Relaxed crystal structures

La2Ag3Ga5 (P-4m2), relaxed in PBEsol:
{"group": "P-4m2", "cell": {"a": 4.346, "c": 10.656}, "sites": [["La", "2g", 0, 0.5, 0.2528], ["Ag", "1a", 0, 0, 0], ["Ag", "1b", 0.5, 0.5, 0], ["Ag", "1c", 0.5, 0.5, 0.5], ["Ga", "1d", 0, 0, 0.5], ["Ga", "2g", 0, 0.5, 0.8665], ["Ga", "2g", 0, 0.5, 0.6356]]}
